Relaxed structures from a DFT study of Li on C's site in C (Fd-3m)

They can include metastable forms and reference structures, such as a clean host or a free molecule. Learned potentials proposed many of the starting structures, and made any amorphous part.

A periodic cell (C255Li, charge +1), relaxed in r2SCAN:
256
Lattice="-7.1201 7.1201 7.1201 7.1201 -7.1201 7.1201 7.1201 7.1201 -7.1201" pbc="T T T"
C 7.118 7.119 -7.12
C 6.228 8.01 -4.452
C 3.561 3.562 -3.562
C 5.34 5.34 -3.566
C 7.12 7.119 -3.562
C 2.672 2.673 -2.668
C 8.038 4.444 -2.698
C 4.452 4.454 -2.678
C 6.229 6.226 -2.678
C 4.441 8.03 -2.693
C 3.562 1.783 -1.778
C 1.778 3.562 -1.78
C 5.344 3.555 -1.792
C 8.911 3.556 -1.786
C 3.542 5.345 -1.798
C 7.139 5.335 -1.799
C 5.336 7.125 -1.792
C 3.555 8.907 -1.785
C 1.779 10.682 -1.78
C 6.381 4.315 -1.042
C 4.301 6.364 -1.039
C 2.671 0.89 -0.887
C 0.888 2.671 -0.888
C 4.455 2.671 -0.886
C 8.033 2.651 -0.899
C 2.662 4.454 -0.888
C 2.647 8.03 -0.899
C 6.226 8.01 -0.886
C 3.56 0 0.001
C 7.12 0 -0.001
C 1.772 1.773 0
C 5.34 1.78 0
C 8.909 1.773 -0.001
C 3.548 3.555 0.004
C 7.132 3.555 -0.004
C 1.775 5.34 0
Li 5.341 5.335 0
C 3.549 7.125 -0.004
C 1.772 8.907 -0.001
C 2.671 -0.891 0.889
C 6.229 -0.89 0.888
C 9.789 -0.889 0.888
C 0.885 0.886 0.891
C 4.449 0.889 0.891
C 8.009 0.89 0.887
C 11.57 0.89 0.888
C 2.647 2.651 0.899
C 6.226 2.671 0.885
C 9.792 2.671 0.888
C 0.885 4.449 0.892
C 8.018 4.454 0.888
C 2.662 6.226 0.888
C 0.888 8.01 0.888
C 4.454 8.01 0.886
C 2.671 9.79 0.887
C 0.891 11.57 0.888
C 4.299 4.316 1.041
C 6.38 6.364 1.039
C 1.779 -0.002 1.779
C 5.339 0 1.779
C 8.897 0.001 1.776
C 12.459 0 1.778
C -0.003 1.778 1.78
C 3.555 1.773 1.785
C 7.118 1.783 1.778
C 10.68 1.782 1.777
C 1.769 3.556 1.786
C 5.336 3.555 1.792
C 8.902 3.562 1.779
C -0.002 5.34 1.781
C 3.541 5.335 1.798
C 7.138 5.345 1.798
C -1.78 7.119 1.778
C 1.778 7.119 1.779
C 5.344 7.126 1.791
C 0 8.898 1.777
C 3.562 8.898 1.778
C 1.783 10.679 1.776
C 0.001 12.46 1.777
C 6.23 -2.669 2.669
C 9.789 -2.668 2.667
C 0.891 -0.892 2.667
C 4.45 -0.89 2.669
C 8.003 -0.888 2.663
C 11.568 -0.889 2.664
C 2.666 0.885 2.674
C 6.227 0.89 2.669
C 9.785 0.894 2.662
C 0.882 2.666 2.675
C 4.441 2.651 2.693
C 8.008 2.673 2.668
C -0.892 4.45 2.671
C 2.643 4.444 2.697
C 6.228 4.454 2.678
C -2.668 6.231 2.671
C 0.887 6.228 2.671
C 4.452 6.226 2.678
C -0.889 8.006 2.665
C 2.672 8.007 2.668
C -2.668 9.791 2.668
C 0.895 9.786 2.662
C -0.888 11.569 2.664
C 1.792 -1.78 3.548
C 8.889 -1.779 3.549
C 10.674 0.004 3.549
C 0.006 10.676 3.549
C 7.12 -3.558 3.561
C 5.34 -1.78 3.559
C 3.561 -0.002 3.561
C 7.116 0.001 3.557
C -1.781 1.787 3.552
C 1.777 1.778 3.563
C 5.339 1.773 3.568
C 8.897 1.783 3.557
C -3.56 3.562 3.558
C -0.004 3.559 3.563
C 3.554 3.556 3.571
C 7.12 3.562 3.561
C -1.78 5.34 3.561
C 1.768 5.34 3.572
C 5.34 5.34 3.565
C -3.556 7.121 3.563
C 0 7.118 3.558
C 3.56 7.119 3.562
C -1.779 8.893 3.551
C 1.783 8.898 3.557
C 4.452 -2.67 4.449
C 8.007 -2.668 4.449
C 2.673 -0.892 4.449
C 6.228 -0.889 4.449
C 9.763 -0.883 4.423
C 8.003 0.894 4.445
C 9.786 2.676 4.446
C 0.894 8.005 4.446
C -0.881 9.771 4.427
C 2.678 9.786 4.445
C 6.231 -4.445 4.455
C 0.888 0.887 4.452
C 4.449 0.886 4.455
C -0.893 2.67 4.451
C 2.665 2.666 4.457
C 6.228 2.671 4.452
C 0.883 4.449 4.457
C 4.448 4.449 4.455
C -2.67 4.451 4.451
C 8.011 4.452 4.453
C -4.443 6.232 4.457
C -0.89 6.23 4.451
C 2.669 6.228 4.453
C 6.232 6.231 4.455
C -2.667 8.01 4.451
C 4.452 8.01 4.452
C 7.12 -5.338 5.343
C 5.34 -3.558 5.341
C 3.563 -1.78 5.339
C 7.118 -1.779 5.339
C 1.782 -0.001 5.34
C 5.34 -0.001 5.341
C 8.889 0.004 5.334
C -0.002 1.778 5.342
C 3.56 1.778 5.343
C 7.117 1.782 5.34
C -1.781 3.56 5.34
C 1.777 3.559 5.344
C 5.339 3.56 5.342
C -3.557 5.341 5.343
C -0.003 5.34 5.343
C 3.559 5.34 5.342
C 7.121 5.341 5.342
C -5.337 7.121 5.344
C -1.779 7.12 5.34
C 1.781 7.118 5.34
C 5.341 7.12 5.342
C 0.005 8.893 5.335
C 3.563 8.898 5.34
C 6.23 -6.23 6.231
C 4.452 -4.45 6.23
C 2.676 -2.671 6.228
C 6.229 -2.669 6.231
C 0.898 -0.894 6.231
C 4.451 -0.891 6.231
C 8.005 -0.889 6.228
C 2.672 0.89 6.232
C 6.229 0.89 6.23
C -2.671 2.672 6.229
C 0.889 2.67 6.233
C 4.45 2.67 6.231
C 8.005 2.675 6.229
C 2.669 4.45 6.232
C -4.449 4.451 6.23
C -0.891 4.45 6.231
C 6.229 4.451 6.231
C -6.229 6.231 6.232
C -2.669 6.23 6.231
C 0.889 6.23 6.23
C 4.451 6.229 6.231
C -0.889 8.009 6.229
C 2.675 8.006 6.229
C 5.34 -5.34 7.12
C 3.562 -3.56 7.119
C 7.118 -3.56 7.121
C 1.785 -1.78 7.12
C 5.34 -1.78 7.12
C 0.011 0.005 7.124
C 3.562 0 7.121
C 7.118 0 7.119
C -1.78 1.78 7.12
C 1.788 1.787 7.12
C 5.34 1.78 7.12
C -3.56 3.56 7.119
C 0 3.56 7.121
C 3.562 3.562 7.12
C 7.119 3.562 7.12
C -5.339 5.34 7.12
C -1.78 5.34 7.12
C 1.779 5.34 7.12
C 5.34 5.34 7.12
C 3.562 7.119 7.12
C 6.229 -4.45 8.01
C 4.451 -2.669 8.009
C 2.675 -0.889 8.012
C 6.229 -0.891 8.009
C 0.913 0.91 8.019
C 4.452 0.89 8.01
C -0.889 2.672 8.011
C 2.675 2.675 8.011
C 6.23 2.67 8.008
C -2.669 4.45 8.008
C 0.889 4.451 8.01
C 4.451 4.451 8.009
C 6.229 6.229 8.009
C 5.34 -3.558 8.898
C 3.562 -1.779 8.901
C 1.791 0.004 8.906
C 0.005 1.787 8.905
C 3.563 1.782 8.9
C -1.779 3.56 8.899
C 1.781 3.562 8.9
C 5.341 3.56 8.898
C -3.557 5.34 8.897
C -0.003 5.341 8.897
C 3.559 5.341 8.898
C 4.449 -4.445 9.785
C 2.673 -2.668 9.791
C 0.917 -0.883 9.817
C -0.881 0.91 9.813
C 2.677 0.894 9.795
C -2.667 2.67 9.789
C 0.894 2.676 9.794
C -4.443 4.449 9.783
C 1.791 -1.779 10.691
C 0.006 0.004 10.691
C -1.779 1.787 10.688
C 1.783 1.783 10.683
C -3.556 3.559 10.677
C 0.895 0.894 11.577

A periodic cell (C255Li, charge +1), relaxed in HSE06:
256
Lattice="-7.0907 7.0907 7.0907 7.0907 -7.0907 7.0907 7.0907 7.0907 -7.0907" pbc="T T T"
C 6.202 7.977 -4.434
C 5.318 5.318 -3.551
C 7.09 7.09 -3.547
C 2.66 2.662 -2.657
C 4.433 4.435 -2.667
C 8.003 4.425 -2.685
C 6.203 6.201 -2.667
C 4.423 7.996 -2.681
C 3.546 1.775 -1.771
C 5.32 3.538 -1.786
C 8.874 3.542 -1.778
C 3.525 5.321 -1.792
C 7.11 5.315 -1.792
C 5.315 7.098 -1.786
C 3.54 8.87 -1.777
C 1.771 10.638 -1.772
C 6.356 4.295 -1.038
C 4.279 6.341 -1.038
C 2.659 0.886 -0.884
C 7.999 2.64 -0.894
C 0.883 2.659 -0.884
C 4.435 2.659 -0.882
C 2.65 4.435 -0.885
C 2.636 7.996 -0.894
C 6.2 7.977 -0.882
C 3.545 0 0.001
C 7.09 0 -0.001
C 14.179 -0.002 0.001
C 1.763 1.765 0
C 5.318 1.772 0
C 8.872 1.765 0
C 3.531 3.538 0.002
C 7.104 3.538 -0.002
C 1.766 5.318 0
Li 5.318 5.318 0
C 3.531 7.098 -0.002
C 1.763 8.871 0
C 2.659 -0.887 0.886
C 6.202 -0.886 0.885
C 9.748 -0.886 0.885
C 0.881 0.882 0.888
C 4.43 0.885 0.888
C 7.976 0.886 0.884
C 11.522 0.886 0.885
C 2.636 2.64 0.895
C 6.2 2.659 0.883
C 9.752 2.659 0.885
C 0.881 4.431 0.888
C 7.985 4.435 0.885
C 2.65 6.201 0.885
C 0.883 7.977 0.885
C 4.435 7.977 0.883
C 2.659 9.75 0.884
C 0.887 11.522 0.885
C 4.279 4.295 1.039
C 6.356 6.341 1.039
C 1.771 -0.002 1.772
C 5.317 0 1.772
C 8.86 0.001 1.769
C 12.408 0 1.771
C -0.003 1.771 1.773
C 3.54 1.766 1.777
C 7.089 1.775 1.771
C 10.636 1.775 1.77
C 1.761 3.542 1.779
C 5.315 3.538 1.786
C 8.865 3.546 1.773
C -0.003 5.317 1.774
C 3.525 5.315 1.793
C 7.11 5.321 1.793
C 1.77 7.09 1.773
C 5.32 7.098 1.786
C -0.001 8.861 1.77
C 3.546 8.861 1.771
C 1.775 10.635 1.769
C 0 12.408 1.77
C 6.203 -2.658 2.659
C 9.748 -2.657 2.656
C 0.887 -0.888 2.656
C 4.432 -0.887 2.659
C 7.969 -0.885 2.652
C 11.52 -0.885 2.654
C 2.655 0.881 2.663
C 6.201 0.886 2.658
C 9.745 0.89 2.652
C 4.423 2.64 2.682
C 0.879 2.655 2.664
C 7.975 2.662 2.657
C -0.889 4.431 2.66
C 2.632 4.425 2.686
C 6.203 4.435 2.667
C -2.658 6.205 2.66
C 0.883 6.203 2.66
C 4.433 6.201 2.667
C -0.886 7.972 2.654
C 2.66 7.974 2.657
C -2.658 9.75 2.657
C 0.89 9.746 2.652
C -0.885 11.521 2.654
C 7.09 -3.543 3.547
C 10.636 -3.544 3.543
C 1.784 -1.773 3.534
C 5.318 -1.773 3.545
C 8.851 -1.773 3.534
C 3.545 -0.002 3.547
C 7.087 0.001 3.542
C 10.63 0.004 3.535
C -1.773 1.78 3.537
C 1.77 1.77 3.548
C 8.86 1.775 3.543
C -3.545 3.547 3.544
C -0.004 3.545 3.549
C 7.09 3.546 3.548
C -1.773 5.318 3.546
C -3.542 7.091 3.549
C -0.001 7.089 3.544
C 3.545 7.09 3.548
C -1.773 8.856 3.537
C 1.775 8.861 3.543
C 0.005 10.632 3.535
C 5.317 1.765 3.554
C 3.539 3.542 3.556
C 1.76 5.318 3.557
C 5.318 5.318 3.551
C 6.205 -4.427 4.437
C 4.433 -2.659 4.431
C 7.973 -2.657 4.431
C 2.662 -0.888 4.431
C 6.202 -0.886 4.431
C 9.723 -0.88 4.405
C 0.884 0.884 4.434
C 4.43 0.882 4.437
C 7.97 0.89 4.428
C -0.889 2.659 4.433
C 2.654 2.655 4.439
C 6.202 2.659 4.434
C 9.746 2.664 4.428
C -2.659 4.432 4.433
C 0.879 4.43 4.439
C 4.429 4.431 4.437
C 7.978 4.433 4.435
C -4.425 6.206 4.439
C -0.887 6.204 4.433
C 2.657 6.203 4.435
C 6.206 6.205 4.437
C -2.657 7.977 4.433
C 0.889 7.972 4.428
C 4.433 7.977 4.434
C -0.879 9.73 4.409
C 2.665 9.746 4.428
C 7.09 -5.316 5.321
C 5.318 -3.544 5.32
C 8.861 -3.544 5.318
C 3.547 -1.773 5.317
C 7.088 -1.772 5.317
C 1.774 -0.001 5.318
C 5.317 -0.002 5.32
C 8.852 0.004 5.312
C -0.002 1.771 5.32
C 3.545 1.771 5.321
C 7.087 1.775 5.318
C -1.774 3.546 5.319
C 1.769 3.545 5.322
C 5.317 3.545 5.32
C -3.543 5.318 5.321
C -0.004 5.318 5.321
C 3.544 5.317 5.321
C 7.091 5.319 5.321
C -5.316 7.091 5.322
C -1.772 7.09 5.319
C 1.773 7.089 5.319
C 5.318 7.091 5.32
C 0.004 8.857 5.314
C 3.548 8.861 5.318
C 6.204 -6.204 6.206
C 4.433 -4.432 6.204
C 2.664 -2.66 6.203
C 6.203 -2.658 6.205
C 0.894 -0.89 6.206
C 4.432 -0.887 6.205
C 7.971 -0.885 6.203
C 2.661 0.886 6.206
C 6.202 0.886 6.204
C -2.661 2.661 6.203
C 0.885 2.659 6.207
C 4.431 2.659 6.206
C 7.972 2.664 6.203
C -4.432 4.432 6.205
C -0.888 4.432 6.206
C 2.658 4.431 6.206
C 6.203 4.433 6.206
C -6.204 6.205 6.206
C -2.658 6.204 6.206
C 0.885 6.204 6.205
C 4.432 6.203 6.206
C -0.886 7.975 6.203
C 2.663 7.972 6.203
C 5.318 -5.318 7.091
C 3.547 -3.545 7.09
C 7.088 -3.545 7.092
C 1.778 -1.773 7.091
C 5.318 -1.773 7.091
C 0.013 0.007 7.093
C 3.547 0 7.092
C 7.088 0 7.09
C -1.773 1.773 7.091
C 1.781 1.78 7.091
C 5.318 1.773 7.091
C -3.545 3.546 7.09
C -0.001 3.546 7.092
C 3.547 3.547 7.091
C 7.089 3.547 7.091
C -5.318 5.318 7.091
C -1.773 5.318 7.091
C 1.771 5.318 7.091
C 5.318 5.318 7.091
C 3.546 7.089 7.091
C 6.202 -4.432 7.977
C 4.432 -2.658 7.977
C 2.664 -0.885 7.979
C 6.203 -0.887 7.977
C 0.908 0.906 7.985
C 4.433 0.886 7.977
C -0.886 2.661 7.978
C 2.663 2.664 7.978
C 6.204 2.659 7.976
C -2.658 4.432 7.976
C 0.885 4.432 7.977
C 4.432 4.433 7.976
C 6.203 6.203 7.976
C 5.317 -3.544 8.862
C 3.547 -1.772 8.864
C 1.783 0.004 8.869
C 5.318 -0.002 8.862
C 0.004 1.779 8.868
C 3.548 1.775 8.864
C -1.772 3.546 8.863
C 1.773 3.547 8.863
C 5.318 3.545 8.861
C -3.543 5.318 8.86
C -0.004 5.318 8.86
C 3.544 5.319 8.861
C 4.43 -4.427 9.745
C -2.657 2.659 9.749
C -4.425 4.43 9.743
C 2.662 -2.657 9.751
C 0.912 -0.88 9.777
C -0.879 0.906 9.773
C 2.665 0.89 9.754
C 0.889 2.664 9.753
C 1.784 -1.773 10.648
C 0.005 0.004 10.647
C -1.773 1.78 10.645
C 1.775 1.775 10.639
C -3.542 3.545 10.633
C 0.89 0.89 11.53

A periodic cell (C255Li, charge +1, net moment 2 μB), relaxed in HSE06:
256
Lattice="-7.0907 7.0907 7.0907 7.0907 -7.0907 7.0907 7.0907 7.0907 -7.0907" pbc="T T T"
C 7.09 5.318 -5.318
C 5.316 7.091 -5.317
C 6.203 4.432 -4.432
C 4.431 6.205 -4.431
C 3.546 3.547 -3.545
C 5.318 5.318 -3.546
C 3.547 7.095 -3.545
C 2.661 2.662 -2.658
C 9.74 2.655 -2.655
C 4.432 4.432 -2.66
C 7.975 4.43 -2.661
C 2.665 6.213 -2.658
C 6.204 6.203 -2.662
C 4.432 7.979 -2.66
C 2.658 9.751 -2.659
C 3.545 1.773 -1.772
C 7.086 1.771 -1.772
C 10.602 1.771 -1.752
C 5.317 3.542 -1.776
C 8.859 3.545 -1.772
C 1.782 3.555 -1.769
C 3.548 5.321 -1.774
C 7.09 5.315 -1.778
C 1.775 7.096 -1.771
C 5.318 7.09 -1.776
C 3.545 8.865 -1.773
C 1.771 10.637 -1.772
C 2.657 0.888 -0.887
C 6.2 0.885 -0.885
C 9.717 0.88 -0.858
C 0.904 2.675 -0.867
C 4.431 2.659 -0.886
C 7.972 2.657 -0.885
C 2.665 4.437 -0.883
C 6.204 4.424 -0.894
C 0.89 6.214 -0.881
C 4.433 6.203 -0.89
C 2.66 7.979 -0.886
C 0.886 9.752 -0.885
C 3.543 -0.001 0
C 7.084 -0.001 0.004
C 10.625 -0.003 0.011
C 1.778 1.774 0.007
C 5.315 1.772 0
C 8.848 1.772 0.013
C 3.546 3.545 0.001
C 7.088 3.542 -0.003
C 0.002 3.555 0.011
C 1.774 5.322 0.003
C 5.317 5.305 -0.014
C 0 7.096 0.004
C 3.545 7.091 -0.002
C 1.773 8.863 0.002
C 0 10.637 0
C 2.657 -0.886 0.886
C 6.201 -0.886 0.888
C 9.743 -0.889 0.893
C 13.292 -0.885 0.886
C 0.884 0.888 0.886
C 4.429 0.886 0.887
C 7.967 0.886 0.894
C 11.518 0.886 0.89
C -0.887 2.662 0.89
C 2.661 2.66 0.89
C 6.202 2.658 0.886
C 9.747 2.658 0.889
C 0.888 4.437 0.894
C 4.432 4.429 0.885
C 7.979 4.425 0.881
C -0.887 6.213 0.894
C 2.659 6.206 0.888
C 6.209 6.176 0.855
C 0.885 7.979 0.889
C 4.435 7.973 0.878
C -0.888 9.751 0.887
C 2.656 9.751 0.885
C 0.885 11.523 0.886
C 5.318 7.07 1.74
C 3.546 -1.775 1.775
C 7.09 -1.77 1.774
C 10.635 -1.774 1.775
C 1.771 -0.001 1.772
C 5.316 0 1.774
C 8.859 0.002 1.777
C -0.001 1.773 1.773
C 3.545 1.772 1.774
C 7.085 1.773 1.776
C 10.634 1.773 1.775
C -1.774 3.547 1.775
C 1.772 3.545 1.775
C 5.316 3.544 1.772
C 8.863 3.543 1.773
C -0.003 5.321 1.777
C 3.543 5.317 1.772
C 7.092 5.308 1.764
C -1.774 7.095 1.776
C 1.769 7.091 1.774
C -0.002 8.865 1.774
C 3.559 8.851 1.788
C -1.774 10.635 1.774
C 1.774 10.634 1.775
C 2.656 -2.658 2.659
C 6.207 -2.651 2.664
C 9.751 -2.657 2.661
C 0.886 -0.887 2.658
C 4.431 -0.885 2.66
C 7.977 -0.882 2.662
C -0.887 0.886 2.659
C 2.658 0.886 2.658
C 6.202 0.888 2.661
C 9.748 0.888 2.661
C -2.66 2.659 2.66
C 0.885 2.659 2.66
C 4.431 2.658 2.66
C 7.975 2.659 2.66
C -0.889 4.432 2.661
C 2.656 4.429 2.661
C 6.204 4.428 2.656
C -2.66 6.205 2.66
C 0.881 6.203 2.662
C 4.431 6.201 2.66
C -0.889 7.979 2.661
C 2.649 7.973 2.664
C -2.66 9.749 2.66
C 0.884 9.749 2.66
C 7.11 -3.512 3.547
C 1.773 -1.774 3.547
C 5.319 -1.768 3.547
C 8.875 -1.758 3.546
C 0 -0.001 3.544
C 3.545 0 3.545
C 7.09 0.004 3.547
C -1.774 1.772 3.545
C 1.771 1.772 3.544
C 5.317 1.773 3.546
C 8.862 1.774 3.547
C -3.546 3.544 3.546
C -0.005 3.542 3.546
C 3.543 3.544 3.545
C 7.089 3.545 3.545
C -1.775 5.318 3.547
C 1.757 5.305 3.546
C 5.313 5.314 3.541
C -3.546 7.091 3.545
C -0.005 7.09 3.547
C 3.511 7.07 3.547
C -1.774 8.863 3.546
C 1.767 8.862 3.547
C -0.002 10.635 3.545
C 4.435 -2.651 4.436
C 8.004 -2.627 4.438
C 2.66 -0.886 4.43
C 6.205 -0.88 4.434
C 0.886 0.885 4.429
C 4.432 0.888 4.431
C 7.977 0.889 4.433
C -0.889 2.657 4.431
C 2.658 2.658 4.431
C 6.203 2.66 4.432
C -2.661 4.432 4.432
C 0.877 4.424 4.433
C 4.427 4.428 4.432
C 7.975 4.432 4.43
C -0.891 6.203 4.433
C 2.626 6.176 4.438
C 6.192 6.202 4.421
C -2.661 7.977 4.432
C 0.879 7.975 4.434
C -0.889 9.748 4.43
C 6.334 -4.233 4.563
C 4.232 7.846 4.563
C 7.098 -5.295 5.327
C 5.319 -3.512 5.339
C 3.545 -1.77 5.319
C 7.096 -1.757 5.325
C 1.775 -0.001 5.313
C 5.318 0.004 5.319
C -0.001 1.771 5.315
C 3.548 1.773 5.314
C 7.09 1.774 5.319
C -1.775 3.545 5.318
C 1.768 3.542 5.317
C 5.317 3.545 5.318
C -3.547 5.318 5.319
C -0.006 5.315 5.319
C 3.535 5.308 5.321
C 7.086 5.322 5.315
C -1.776 7.09 5.319
C 1.756 7.084 5.325
C 5.294 7.082 5.327
C 6.192 -6.193 6.207
C 4.431 -4.432 6.208
C 2.659 -2.66 6.203
C 6.209 -2.627 6.233
C 0.89 -0.891 6.195
C 4.433 -0.882 6.206
C -0.885 0.884 6.198
C 2.665 0.886 6.196
C 6.204 0.889 6.206
C -2.66 2.659 6.203
C 0.886 2.657 6.201
C 4.431 2.659 6.204
C -4.434 4.433 6.205
C -0.89 4.43 6.204
C 2.653 4.425 6.208
C 6.201 4.432 6.204
C -2.662 6.204 6.205
C 0.876 6.2 6.209
C 4.415 6.185 6.224
C 7.086 -7.088 7.087
C 5.312 -5.314 7.095
C 3.543 -3.545 7.092
C 1.774 -1.775 7.088
C 5.317 -1.758 7.104
C 0.005 -0.006 7.076
C 3.548 0.002 7.088
C -1.772 1.771 7.087
C 1.784 1.773 7.077
C 5.318 1.774 7.091
C -3.544 3.543 7.094
C -0.001 3.545 7.088
C 3.544 3.543 7.092
C -5.32 5.319 7.09
C -1.773 5.317 7.093
C 1.768 5.316 7.093
C 5.316 5.312 7.097
C 0.913 0.88 7.946
C 4.432 -2.657 7.98
C 2.665 -0.889 7.972
C 4.432 0.888 7.977
C -0.884 2.655 7.969
C 2.66 2.658 7.976
C -2.661 4.433 7.976
C 0.883 4.431 7.979
C 4.429 4.428 7.981
C 0.019 1.771 8.831
C 3.546 -1.774 8.864
C 1.782 -0.003 8.854
C 3.546 1.773 8.863
C -1.761 3.53 8.879
C 1.772 3.546 8.863
C -0.756 0.755 9.552
C 2.661 -2.663 9.749
C 0.904 -0.905 9.735
C 2.661 0.886 9.747
C -2.707 2.706 9.703
C 0.889 2.659 9.751
C 1.778 -1.779 10.635
C 0.008 -0.009 10.614
C 1.775 1.777 10.632
C -3.531 3.53 10.649
Li -1.403 1.401 11.008
C 2.657 -0.885 11.521
C 0.887 0.897 11.512
C 1.768 0.003 12.406
C 0.881 -0.883 13.292
